Relaxed structures from a DFT study of the reaction Si-O + NH3 → Si-NH2 + H-O of one molecule with one Si-O bond in porous organosilicate glass (SiCOH) with two methyl groups to three Si (modelled as Si27C18O45H54)

They can include metastable forms, forms that only their symmetry keeps from distorting, and reference structures, such as a clean host or a free molecule. Many lattices were held, and may come from another functional. Learned potentials proposed many of the starting structures, and made any amorphous part.

A cell of the film with the gas or its products, at a minimum along the reaction's path (18 C, 57 H, 1 N, 45 O and 27 Si atoms), relaxed in r2SCAN+rVV10:
148
Lattice="13.1147 -0.3886 -0.0922 -0.3884 13.3201 0.3641 -0.1153 0.3827 12.5071" pbc="T T T"
O 9.921 -0.203 -0.002
C 10.508 10.415 0.247
O 3.169 0.961 0.262
O 0.915 5.115 0.408
H 11.418 9.817 0.369
Si 10.877 12.21 0.462
Si 8.421 -0.219 0.626
H 11.478 2.991 0.576
Si 2.071 11.034 0.782
Si 2.327 5.636 1.042
H 9.778 10.076 0.99
O 8.07 1.26 1.204
O 1.712 9.577 1.349
H 3.449 3.518 1.522
Si 3.107 0.33 1.74
H 6.163 3.604 1.714
H 7.792 4.301 1.668
O 1.968 6.99 1.845
O 11.593 12.475 1.902
O 2.469 12.046 1.987
C 3.084 4.359 2.122
H 6.716 9.26 2.147
H 12.731 4.801 2.184
O 8.03 12.026 2.217
C 7.104 3.696 2.266
O 4.52 0.592 2.463
Si 2.017 8.46 2.49
H 4.43 8.74 2.506
O 1.933 1.041 2.595
Si 7.82 2.039 2.607
H 3.929 4.763 2.689
H 2.342 3.973 2.828
H 8.189 9.092 3.117
C 7.167 9.488 3.118
H 6.9 4.233 3.197
N 12.7 4.969 3.189
O 12.622 10.451 3.234
H 12.64 5.979 3.312
C 3.649 8.782 3.272
O 9.228 2.157 3.408
Si 7.225 11.298 3.43
Si 11.836 11.864 3.372
H 11.844 4.548 3.545
O 5.727 11.944 3.528
Si 5.598 0.109 3.565
O 6.826 1.156 3.559
O 0.781 8.535 3.55
H 3.695 9.773 3.737
H 6.6 8.963 3.891
H 3.882 8.026 4.029
Si 1.25 0.951 4.06
O 10.451 11.593 4.14
H 10.343 6.319 4.328
H 2.025 5.819 4.366
Si 0.09 9.747 4.366
O -0.416 13.287 4.354
O 0.751 2.4 4.573
O 7.962 11.609 4.847
Si 9.806 1.891 4.907
O 11.297 2.53 4.916
O 4.948 0.103 5.037
O 2.317 0.368 5.111
O 9.916 0.304 5.215
O 12.002 8.755 5.164
O 1.211 10.475 5.276
H 2.828 4.659 5.429
C 2.33 5.634 5.399
C 10.228 6.53 5.395
Si 9.453 12.023 5.351
H 9.305 7.104 5.531
Si 12.758 2.419 5.622
H 3.047 6.396 5.714
H 8.535 3.733 5.931
H 10.116 5.574 5.917
Si 11.674 7.444 6.073
H 7.755 2.168 6.21
C 8.722 2.682 6.171
O -0.109 6.91 6.196
O -0.018 4.267 6.312
Si 3.235 13.256 6.325
H 3.494 8.694 6.399
Si 0.844 5.622 6.473
H 12.635 0.159 6.628
Si 1.925 10.534 6.731
O 3.069 11.685 6.71
H 9.764 10.073 6.805
C 9.876 11.155 6.913
C 12.768 1.182 6.993
H 3.75 2.028 7.238
H 9.171 2.637 7.168
H 2.013 8.12 7.188
C 2.736 8.938 7.15
H 10.916 11.347 7.198
C 3.798 0.96 7.476
H 0.603 1.609 7.631
O 11.328 7.981 7.566
H 11.97 1.386 7.715
H 9.233 11.49 7.733
O 0.755 10.927 7.801
H 4.761 0.769 7.96
O 1.316 5.713 8.035
H 3.226 8.986 8.126
H 3.004 0.739 8.198
H 4.729 10.564 8.879
H 4.889 7.262 9.059
Si 11.69 7.889 9.146
O 12.53 6.522 9.387
Si 0.52 10.749 9.389
Si 0.829 6.134 9.512
H 2.914 3.387 9.614
H 4.624 5.612 9.636
O 12.607 9.157 9.577
H 4.712 12.062 9.816
H 9.542 6.988 9.903
H 9.547 8.758 9.935
C 4.746 10.971 9.895
C 4.769 6.648 9.958
O -0.112 12.115 9.987
H 4.228 2.31 10.137
C 10.149 7.867 10.142
O 1.942 10.452 10.086
O 1.946 7.107 10.158
O 0.632 4.788 10.382
H 5.698 10.697 10.356
C 3.415 2.954 10.485
H 5.702 6.698 10.528
O 1.488 0.853 10.687
Si 3.338 10.357 10.905
H 7.071 0.428 11.029
Si 3.35 7.243 10.968
H 3.855 3.771 11.068
H 10.371 7.851 11.213
O 3.565 8.81 11.347
H 11.223 2.872 11.398
Si 0.072 12.961 11.353
Si 2.234 2.029 11.541
H 11.008 4.581 11.831
H 9.985 10.598 11.759
H 6.938 12.043 11.785
O 11.761 13.122 11.786
Si 0.262 4.338 11.908
C 11.58 3.674 12.052
O 1.098 2.977 12.197
C 6.689 13.02 12.211
O 3.252 6.375 12.338
O 3.199 11.275 12.25
O 0.662 11.993 12.513
H 5.676 12.96 12.622

A cell of the film with the gas or its products, at a minimum along the reaction's path (18 C, 57 H, 1 N, 45 O and 27 Si atoms), relaxed in r2SCAN+rVV10:
148
Lattice="13.1147 -0.3886 -0.0922 -0.3884 13.3201 0.3641 -0.1153 0.3827 12.5071" pbc="T T T"
O 3.442 0.759 0.044
H 11.471 3.362 0.066
H 6.296 0.455 0.291
C 10.706 10.424 0.303
Si 10.981 12.24 0.411
O 1.081 5.006 0.533
H 11.644 9.88 0.458
Si 2.206 10.921 0.618
Si 8.675 -0.014 0.79
H 12.41 2.032 0.775
H 6.527 3.139 1.098
Si 2.39 5.764 1.129
H 9.986 10.096 1.06
O 1.731 9.491 1.177
Si 3.253 0.168 1.527
H 3.909 3.89 1.471
H 7.891 4.189 1.514
O 8.909 1.267 1.784
O 2.703 11.875 1.83
C 7.143 3.504 1.926
O 11.598 12.654 1.859
O 1.793 6.977 2.024
C 3.447 4.639 2.124
H 6.855 9.18 2.144
O 8.114 11.967 2.072
O 1.945 0.832 2.192
O 4.555 0.538 2.394
Si 1.895 8.519 2.479
H 6.496 4.072 2.6
H 4.25 5.2 2.615
H 4.324 8.605 2.604
Si 7.95 2.108 2.805
H 2.875 4.107 2.889
H 8.333 9.068 3.114
C 7.31 9.458 3.1
C 3.512 8.83 3.305
Si 7.323 11.28 3.319
Si 5.655 0.012 3.449
O 6.863 1.074 3.44
O 0.609 8.791 3.441
O 12.747 10.85 3.354
O 5.799 11.873 3.357
Si 11.879 12.214 3.38
H 3.626 9.87 3.626
Si 1.471 1.061 3.731
H 11.739 2.233 3.687
H 11.782 3.879 3.731
O -0.046 0.487 3.843
H 6.748 8.968 3.901
O 1.529 2.614 4.129
O 8.812 2.657 4.07
H 0.634 3.077 4.129
N 12.114 3.034 4.193
H 3.632 8.179 4.177
O 10.524 11.963 4.197
H 10.64 6.584 4.254
H 1.56 5.681 4.412
Si 0.125 10.015 4.377
O 2.432 0.2 4.693
O 8.007 11.7 4.736
H 9.43 7.474 5.187
O 12.02 9.145 5.231
O 1.396 10.511 5.238
O 9.731 0.509 5.269
C 10.336 6.864 5.269
O 4.652 13.259 5.3
C 1.883 5.508 5.444
Si 9.416 12.233 5.353
Si 9.113 1.99 5.538
H 2.235 4.475 5.514
H 2.731 6.174 5.643
H 10.087 5.951 5.817
Si 11.859 3.017 5.918
Si 11.673 7.812 6.104
Si 3.244 13.295 6.118
H 6.863 1.273 6.192
H 12.515 0.677 6.343
O 10.263 2.897 6.251
O -0.05 7.365 6.334
O 12.372 4.47 6.425
H 3.811 8.958 6.444
C 7.628 1.928 6.618
H 3.639 2.286 6.551
Si 0.527 5.87 6.623
C 12.785 1.657 6.745
H 0.75 2.175 6.714
H 7.194 2.924 6.749
Si 2.012 10.577 6.733
H 9.808 10.275 6.792
O 3.022 11.847 6.82
C 9.804 11.36 6.919
C 3.69 1.297 7.019
H 2.311 8.164 6.965
C 2.949 9.039 7.114
H 10.79 11.65 7.3
H 4.621 1.246 7.59
H 7.901 1.548 7.608
O 11.198 8.258 7.593
H 2.854 1.204 7.72
O 0.736 10.817 7.726
H 9.06 11.613 7.683
H 12.561 1.658 7.818
O 1.111 5.818 8.142
H 3.317 9.009 8.142
H 4.862 10.783 8.679
H 4.421 6.593 8.857
Si 11.558 8.083 9.171
H 3.646 2.943 9.293
Si 0.535 10.777 9.328
O 12.318 6.664 9.401
Si 0.607 6.264 9.616
O 12.557 9.277 9.636
H 4.529 12.264 9.58
C 4.752 11.197 9.684
H 3.979 5.186 9.829
H 4.578 1.559 9.89
C 4.352 6.212 9.882
H 9.369 7.267 9.868
O 0.004 12.21 9.869
H 9.441 9.033 9.954
O 1.971 10.456 9.98
C 10.004 8.114 10.146
C 3.995 2.433 10.193
H 5.712 11.1 10.202
H 5.361 6.187 10.306
O 1.718 7.24 10.273
O 0.394 4.935 10.5
O 1.557 0.945 10.601
H 4.669 3.107 10.733
Si 3.438 10.362 10.66
Si 3.23 7.267 10.885
O 3.786 8.793 10.859
H 10.206 8.051 11.219
Si 2.632 1.942 11.316
Si 0.2 13.007 11.264
H 7.255 1.491 11.55
H 11.78 2.332 11.595
O 11.887 13.116 11.741
H 10.199 10.532 11.827
O 1.849 3.235 11.879
Si 0.573 4.24 11.964
H 6.506 13.078 11.963
O 3.335 11.103 12.108
C 7.089 0.639 12.219
O 9.876 0.151 12.369
C 12.141 3.009 12.374
O 3.178 6.761 12.425
O 0.848 12.016 12.372

A cell of the film after the reaction (18 C, 57 H, 1 N, 45 O and 27 Si atoms), relaxed in r2SCAN+rVV10:
148
Lattice="13.1147 -0.3886 -0.0922 -0.3884 13.3201 0.3641 -0.1153 0.3827 12.5071" pbc="T T T"
O 3.456 0.712 0.027
H 11.542 3.28 0.082
H 6.267 0.364 0.285
C 10.739 10.365 0.336
Si 10.97 12.189 0.412
O 1.124 4.986 0.54
H 11.681 9.844 0.539
Si 2.206 10.901 0.622
Si 8.649 -0.095 0.775
H 12.521 1.972 0.776
H 6.502 3.063 1.04
H 9.997 10.038 1.071
Si 2.385 5.797 1.164
O 1.711 9.477 1.179
H 7.872 4.123 1.407
Si 3.254 0.144 1.517
H 3.999 4.009 1.503
O 8.888 1.207 1.739
C 7.13 3.45 1.848
O 2.702 11.85 1.839
O 11.565 12.647 1.855
O 1.711 6.972 2.06
O 8.098 11.907 2.089
O 1.941 0.822 2.159
C 3.482 4.715 2.162
H 6.797 9.14 2.218
O 4.551 0.524 2.388
H 6.492 4.036 2.516
Si 1.848 8.519 2.495
H 4.276 8.543 2.625
H 4.241 5.309 2.683
Si 7.945 2.075 2.751
H 2.924 4.134 2.902
H 8.286 9.023 3.169
C 7.267 9.426 3.163
C 3.47 8.809 3.319
O 6.861 1.064 3.429
O 0.563 8.825 3.447
O 12.709 10.884 3.396
Si 7.303 11.251 3.351
O 5.785 11.86 3.382
Si 11.85 12.253 3.387
Si 5.648 0.008 3.452
H 11.734 2.354 3.605
H 3.611 9.854 3.608
O 13.054 0.15 3.717
Si 1.467 1.083 3.692
H 11.865 3.992 3.708
O 8.831 2.649 3.988
H 6.71 8.955 3.979
O 1.544 2.64 4.069
H 0.653 3.112 4.077
N 12.145 3.115 4.145
H 3.573 8.181 4.209
O 10.496 12.045 4.218
H 10.639 6.606 4.268
H 1.575 5.686 4.416
Si 0.101 10.043 4.401
O 2.413 0.216 4.665
O 7.995 11.685 4.76
H 9.434 7.479 5.222
O 1.389 10.525 5.242
O 9.635 0.53 5.321
C 10.343 6.872 5.288
O 12.011 9.165 5.269
O 4.635 13.28 5.3
C 1.9 5.524 5.449
Si 9.384 12.263 5.379
Si 9.086 2.05 5.494
H 2.257 4.494 5.527
H 2.746 6.194 5.64
H 10.102 5.952 5.829
Si 11.862 3.051 5.865
H 6.796 1.474 6.145
Si 11.678 7.818 6.128
Si 3.218 13.325 6.103
O 10.262 2.948 6.174
H 12.45 0.687 6.255
O -0.038 7.379 6.345
O 12.392 4.48 6.422
C 7.581 2.121 6.546
H 3.587 2.329 6.49
H 3.879 9.042 6.463
H 0.717 2.14 6.646
H 7.19 3.142 6.602
Si 0.543 5.884 6.628
C 12.749 1.653 6.671
Si 2.013 10.593 6.734
H 9.861 10.309 6.797
O 2.991 11.889 6.826
H 2.379 8.187 6.881
C 9.812 11.392 6.936
C 3.652 1.351 6.979
C 2.985 9.071 7.096
H 10.786 11.718 7.318
H 4.586 1.321 7.546
H 7.811 1.795 7.566
O 11.202 8.245 7.622
H 2.82 1.262 7.686
H 12.52 1.648 7.742
O 0.737 10.792 7.736
H 9.061 11.607 7.704
O 1.128 5.822 8.146
H 3.306 9.005 8.137
H 4.852 10.819 8.674
H 4.452 6.449 8.953
Si 11.569 8.069 9.198
H 3.701 2.904 9.288
Si 0.539 10.765 9.339
O 12.347 6.659 9.423
Si 0.635 6.258 9.627
H 4.493 12.289 9.584
O 12.556 9.276 9.659
C 4.739 11.227 9.682
H 4.567 1.459 9.842
H 9.382 7.24 9.883
O 0.022 12.207 9.866
H 3.994 5.126 10.031
C 4.375 6.15 10.003
H 9.455 9.003 10.007
O 1.973 10.439 9.99
C 4.032 2.353 10.171
C 10.018 8.081 10.178
H 5.704 11.148 10.193
O 1.749 7.231 10.282
H 5.381 6.151 10.435
O 0.431 4.924 10.508
O 1.53 0.958 10.62
H 4.745 2.979 10.72
Si 3.448 10.359 10.658
O 3.823 8.791 10.824
Si 3.249 7.276 10.921
H 10.223 7.995 11.249
Si 2.659 1.915 11.305
Si 0.197 12.998 11.268
H 7.217 1.372 11.524
H 11.881 2.267 11.601
O 11.871 13.072 11.741
O 1.939 3.248 11.863
H 10.278 10.444 11.851
Si 0.637 4.221 11.964
H 6.464 12.962 11.974
O 3.339 11.072 12.119
C 7.055 0.534 12.211
C 12.23 2.949 12.38
O 0.86 12.011 12.371
O 3.159 6.859 12.486
O 9.454 13.377 12.711

A cell of the film after the gas was taken out (18 C, 54 H, 45 O and 27 Si atoms), relaxed in r2SCAN+rVV10:
144
Lattice="13.1147 -0.3886 -0.0922 -0.3884 13.3201 0.3641 -0.1153 0.3827 12.5071" pbc="T T T"
C 11.537 3.119 0.014
O 3.119 0.944 0.181
C 10.527 10.279 0.346
O 9.438 12.928 0.324
H 11.464 9.72 0.442
Si 10.824 12.095 0.449
O 0.79 4.987 0.684
Si 2.031 10.984 0.7
H 11.457 2.762 1.046
Si 7.963 12.963 1.006
O 8.044 1.16 1.138
H 9.853 9.952 1.145
Si 2.227 5.576 1.16
O 1.653 9.545 1.301
H 7.992 4.222 1.482
Si 3.123 0.286 1.649
H 6.317 3.65 1.588
H 3.393 3.501 1.736
O 1.914 6.977 1.903
O 2.48 12.005 1.878
O 11.551 12.475 1.861
C 7.274 3.695 2.117
O 4.566 0.532 2.318
C 3.107 4.41 2.276
H 4.462 8.655 2.296
O 7.987 11.968 2.299
Si 7.867 2.003 2.514
Si 2.04 8.477 2.466
O 1.99 0.989 2.56
H 6.73 9.195 2.552
H 4.019 4.861 2.682
H 7.13 4.281 3.03
H 2.463 4.11 3.11
C 3.735 8.799 3.103
O 12.636 10.499 3.21
O 9.281 2.027 3.313
Si 11.828 11.901 3.34
Si 5.577 0.187 3.532
O 6.797 1.239 3.488
H 8.217 9.142 3.51
C 7.191 9.526 3.486
H 3.846 9.825 3.471
O 0.908 8.642 3.624
Si 7.235 11.358 3.607
O 5.73 11.992 3.693
H 3.999 8.114 3.916
Si 1.229 1.025 3.983
H 11.235 6.237 4.025
O 10.46 11.628 4.141
O 12.686 12.963 4.202
O 0.699 2.515 4.322
H 6.64 9.081 4.319
Si 0.208 9.888 4.374
Si 9.863 1.944 4.831
O 11.294 2.705 4.823
H 9.825 6.938 4.848
O 4.844 0.336 4.955
H 2.734 6.104 5.005
C 10.787 6.439 5.003
O 8.01 11.816 4.963
O 2.222 0.571 5.165
O 1.331 10.734 5.18
O 10.117 0.398 5.262
O 12.207 8.906 5.286
Si 12.806 2.677 5.403
Si 9.549 12.123 5.4
H 10.605 5.474 5.484
H 8.534 3.794 5.763
O 0.09 4.606 5.797
Si 3.577 0.166 5.952
H 7.741 2.23 6.027
C 8.708 2.744 6.025
H 3.038 4.662 5.976
C 2.678 5.696 6.021
Si 11.897 7.487 6.023
H 2.439 8.347 6.289
O 0.219 7.151 6.408
Si 0.937 5.707 6.623
H 3.946 9.206 6.644
H 12.736 0.599 6.745
H 3.355 6.264 6.663
Si 2.004 10.705 6.661
H 9.88 10.144 6.812
O 3.067 11.928 6.76
C 12.945 1.657 6.935
C 2.892 9.111 6.925
C 10.004 11.224 6.935
H 9.112 2.715 7.042
H 3.803 2.275 7.206
H 11.057 11.404 7.183
C 3.81 1.207 7.447
O 11.191 7.84 7.444
H 0.836 2.117 7.456
H 12.242 2.009 7.698
O 0.785 10.939 7.719
H 9.395 11.553 7.783
H 4.767 0.979 7.928
H 2.833 8.756 7.959
H 3.012 1.016 8.173
O 0.891 5.356 8.215
H 4.731 10.078 8.902
Si 11.519 7.894 9.035
H 4.691 7.176 9.086
Si 0.455 10.709 9.283
O 12.306 6.535 9.445
O 12.464 9.171 9.366
H 4.542 11.735 9.484
H 2.605 3.477 9.625
H 4.403 5.498 9.562
Si 0.513 6.01 9.649
H 9.291 7.166 9.729
H 9.413 8.933 9.72
C 4.645 10.693 9.802
C 4.558 6.51 9.945
O -0.125 12.083 9.914
C 9.945 8.01 9.972
O 1.82 10.289 10.029
H 3.998 2.468 10.069
O 1.744 6.933 10.156
H 5.58 10.602 10.364
C 3.164 3.052 10.466
H 5.49 6.518 10.519
O 1.352 0.86 10.668
O 0.217 4.792 10.657
Si 3.218 10.186 10.842
Si 3.142 7.086 10.975
H 6.95 0.134 11.058
H 3.576 3.875 11.058
H 10.127 8.004 11.05
Si -0.003 12.911 11.297
O 3.367 8.651 11.355
Si 2.084 2.03 11.54
O 11.656 12.99 11.726
H 11.015 2.724 11.867
H 9.953 10.4 11.894
H 6.78 11.786 11.97
O 3.129 11.173 12.142
Si 0.052 4.25 12.189
O 0.952 2.9 12.299
C 6.572 12.807 12.305
H 10.799 4.397 12.422
O 3.049 6.232 12.354
O 0.617 11.956 12.451
H 5.569 12.817 12.745

A cell of the film with the gas or its products, at a minimum along the reaction's path (18 C, 57 H, 1 N, 45 O and 27 Si atoms), relaxed in r2SCAN+rVV10:
148
Lattice="12.8993 0.5674 -0.1927 0.5635 13.8189 0.6323 -0.2116 0.6282 13.1266" pbc="T T T"
Si 7.56 0.399 0.081
O 0.859 2.988 0.396
H 3.759 0.398 0.517
H 6.606 2.644 0.54
O 10.197 6.743 0.513
C 7.592 2.168 0.557
O 1.054 12.318 0.691
O 7.001 10.764 0.916
O 9.588 13.539 0.951
H 3.455 3.484 1.056
O 2.026 6.174 1.142
N 4.353 3.913 1.281
O 0.766 0.648 1.587
H 8.015 2.283 1.562
O 10.948 11.374 1.563
O 7.034 13.358 1.57
H 4.116 4.8 1.726
H 4.278 11.83 1.722
Si 0.502 2.222 1.769
O 12.465 6.679 1.87
O 11.862 3.103 1.99
H 4.755 3.333 2.018
Si 10.838 6.682 2.006
Si 10.601 12.897 2.027
Si 6.7 11.844 2.089
Si 0.683 12.974 2.132
O 11.969 13.746 2.063
H 0.967 8.858 2.284
Si 1.108 6.439 2.461
C 4.938 11.735 2.591
O 10.414 5.247 2.667
H 10.641 9.023 2.732
O 1.471 2.786 2.948
H 9.14 8.133 3.02
C 10.231 8.061 3.055
C 1.292 8.161 3.064
H 4.735 10.769 3.064
Si 11.209 3.96 3.215
H 2.331 8.388 3.32
O 7.692 11.493 3.335
H 2.351 11.616 3.318
H 4.688 12.524 3.307
H 7.101 2.827 3.513
H 0.72 10.965 3.508
C 1.305 11.89 3.476
O 9.942 12.888 3.502
O 1.591 5.374 3.6
O 10.183 3.036 4.038
H 0.679 8.335 3.954
H 5.529 2.204 4.055
Si 1.165 3.9 4.104
H 10.525 7.895 4.097
O 12.451 4.423 4.178
C 6.534 2.492 4.386
Si 8.665 12.307 4.353
H 1.217 12.377 4.451
H 12.549 1.186 4.581
H 11.817 13.874 4.76
O 7.813 13.561 4.939
H 2.376 0.526 5.042
H 6.428 3.345 5.065
Si 7.344 1.072 5.234
Si 10.354 2.003 5.298
H 9.807 10.35 5.288
O 1.973 3.546 5.441
C 12.179 14.538 5.548
O 8.909 1.343 5.566
C 9.28 11.218 5.696
H 3.892 1.045 5.803
C 2.827 0.866 5.981
H 8.457 10.86 6.321
H 9.975 11.769 6.339
H 12.419 13.941 6.433
Si 1.997 2.386 6.599
O 10.757 2.865 6.61
O 6.603 0.783 6.65
H 12.249 5.562 6.7
O 0.46 2.05 7.001
H 3.309 13.875 7.346
Si 12.044 3.266 7.514
C 12.185 5.093 7.687
O 2.745 3.028 7.885
H 8.049 3.32 7.867
Si 6.564 1.372 8.165
H 11.315 5.511 8.205
O 5.186 2.205 8.351
H 11.82 12.396 8.36
H 8.944 1.941 8.502
H 0.178 4.793 8.453
C 7.988 2.47 8.554
O 11.832 2.536 8.954
Si 3.796 2.648 9.062
H 10.2 12.379 9.089
C 11.231 12.722 9.223
H 11.233 13.817 9.238
H 7.869 2.859 9.571
H 4.407 4.961 9.556
O 7.116 13.897 9.787
O 3.203 1.372 9.889
C 4.044 4.112 10.145
H 9.452 5.901 10.189
Si 12.057 2.706 10.546
H 3.105 4.41 10.622
O 12.221 10.439 10.655
Si 11.951 12.052 10.769
H 4.774 3.919 10.939
H 8.417 7.139 10.915
O -0.019 3.534 10.975
H 3.56 7.4 10.972
H 9.795 3.488 11.099
C 9.097 6.313 11.139
H 7.301 9.13 11.077
O 0.097 0.95 11.298
H 9.933 1.729 11.269
O 0.469 12.198 11.311
Si 6.898 13.524 11.335
C 10.45 2.681 11.44
O 11.292 8.098 11.438
O 7.595 12.099 11.618
H 8.521 5.539 11.655
O 5.329 13.407 11.703
Si 12.262 9.328 11.836
H 5.758 9.58 11.808
Si 3.981 14.303 11.869
O 1.193 5.65 11.955
C 6.815 9.396 12.021
O 10.936 12.271 12.043
O 2.769 13.227 12.013
C 3.532 7.272 12.058
Si 10.501 6.876 12.177
Si 0.116 4.492 12.267
H 4.172 6.425 12.326
O 0.867 8.252 12.277
Si 1.178 13.284 12.266
O 7.566 14.693 12.253
O 11.563 5.667 12.428
H 10.59 2.788 12.522
H 3.943 8.174 12.519
Si 1.826 6.988 12.649
C 3.483 1.587 12.707
H 2.573 2.196 12.736
H 4.336 2.272 12.669
H 6.89 8.542 12.701
Si 7.59 10.901 12.72
H 8.035 3.341 12.996
O 9.142 10.606 13.109
O 11.71 10.044 13.203
Si 10.611 11.245 13.264

A cell of the film with the gas or its products, at a minimum along the reaction's path (18 C, 57 H, 1 N, 45 O and 27 Si atoms), relaxed in r2SCAN+rVV10:
148
Lattice="12.8993 0.5674 -0.1927 0.5635 13.8189 0.6323 -0.2116 0.6282 13.1266" pbc="T T T"
O 0.971 2.63 0.239
O 10.216 6.51 0.37
Si 2.312 7.608 0.431
C 3.16 9.243 0.393
H 4.095 0.382 0.471
C 7.651 2.018 0.554
H 2.484 10.032 0.744
O 1.14 12.428 0.674
Si 8.261 14.053 0.745
H 6.637 2.361 0.776
H 3.74 5.786 0.89
O 6.957 10.619 0.885
H 4.048 9.254 1.033
O 9.748 13.445 1.014
H 8.277 2.213 1.431
O 11.143 11.3 1.587
O 7.198 13.181 1.621
Si 0.612 2.129 1.723
O 0.932 0.551 1.83
O 11.944 2.994 1.85
Si 10.627 6.496 1.943
O 1.69 7.338 1.903
H 4.418 11.874 1.973
O 12.231 6.75 2.06
Si 6.839 11.667 2.122
Si 10.765 12.804 2.087
Si 0.824 12.911 2.189
O 12.113 13.678 2.166
O 10.324 4.998 2.535
H 9.864 8.758 2.546
H 8.572 7.569 2.729
O 1.512 2.915 2.828
C 5.128 11.653 2.778
C 9.644 7.737 2.873
Si 0.671 6.719 2.998
Si 11.199 3.761 3.077
H 1.029 10.681 3.142
H 4.87 10.676 3.196
O 7.937 11.22 3.244
H 2.549 11.571 3.307
H 7.256 2.436 3.409
C 1.462 11.661 3.371
H 12.558 9.355 3.613
H 5.007 12.405 3.565
O 10.093 12.739 3.552
O 1.422 5.436 3.68
H 5.667 1.809 3.879
O 10.232 2.736 3.856
H 9.848 7.668 3.947
Si 1.089 3.903 4.057
O 12.378 4.289 4.084
C 13.145 8.551 4.07
C 6.647 2.116 4.258
Si 8.851 12.011 4.337
H 1.201 11.917 4.402
H 12.662 1.013 4.476
H 1.141 8.427 4.71
H 2.287 0.519 4.883
H 6.5 2.986 4.907
H 12.549 8.114 4.877
H 11.993 13.576 4.878
O 7.921 13.168 4.993
H 10.15 10.089 5.115
Si 7.46 0.748 5.184
Si 10.437 1.786 5.178
O 1.88 3.507 5.395
O 9.029 1.055 5.467
C 12.338 14.366 5.548
H 3.824 1.011 5.618
C 9.528 10.854 5.591
C 2.765 0.822 5.822
H 8.73 10.352 6.145
H 10.15 11.397 6.31
O 10.769 2.755 6.435
Si 1.972 2.326 6.527
H 12.645 13.92 6.499
H 12.278 5.457 6.602
O 0.466 1.983 7.027
H 3.271 13.803 7.155
O 7.305 14.343 7.25
Si 11.985 3.18 7.425
C 12.083 5.01 7.581
H 7.952 3.245 7.663
O 2.814 2.931 7.772
H 11.143 5.427 7.957
Si 6.641 1.197 8.089
O 5.184 1.893 8.203
H 12.884 5.303 8.267
H 8.957 1.997 8.405
C 7.958 2.443 8.41
H 12.046 12.344 8.399
O 11.668 2.455 8.849
Si 3.884 2.542 8.927
H 10.408 12.323 9.085
H 4.737 4.816 9.2
C 11.436 12.659 9.252
H 11.438 13.754 9.282
H 7.794 2.899 9.394
O 7.32 13.793 9.789
O 3.225 1.402 9.888
C 4.344 4.049 9.875
H 10.032 5.46 10.119
Si 11.975 2.544 10.436
H 3.471 4.457 10.396
H 5.118 3.825 10.618
H 8.849 6.699 10.574
O 12.708 3.971 10.699
O 12.33 10.335 10.681
Si 12.103 11.951 10.805
H 9.651 3.036 11.047
C 9.532 5.939 10.966
O 0.124 0.821 11.052
H 7.57 8.894 11.187
H 10.029 1.325 11.286
Si 6.998 13.397 11.311
C 10.421 2.343 11.396
O 11.424 7.995 11.414
O 0.644 12.021 11.404
H 8.933 5.184 11.484
O 7.557 11.907 11.575
O 5.41 13.407 11.591
O 1.545 5.153 11.666
Si 4.085 14.316 11.838
H 5.976 9.185 11.906
Si 12.346 9.233 11.871
O 2.875 13.248 12.037
Si 10.75 6.69 12.119
C 7.05 9.152 12.115
O 11.054 12.19 12.052
Si 0.31 4.264 12.165
Si 1.277 13.253 12.233
H 2.051 5.742 12.282
O 7.717 14.479 12.292
O 0.943 8.193 12.412
H 4.572 2.253 12.547
H 10.587 2.518 12.466
O 11.945 5.674 12.539
H 3.827 6.981 12.494
H 3.259 10.146 12.507
C 3.717 1.581 12.68
Si 7.639 10.774 12.738
H 2.827 2.203 12.814
H 7.247 8.36 12.843
H 7.837 3.246 12.857
N 3.112 6.869 13.209
O 11.721 9.929 13.215
O 9.191 10.659 13.202
Si 10.703 11.192 13.29
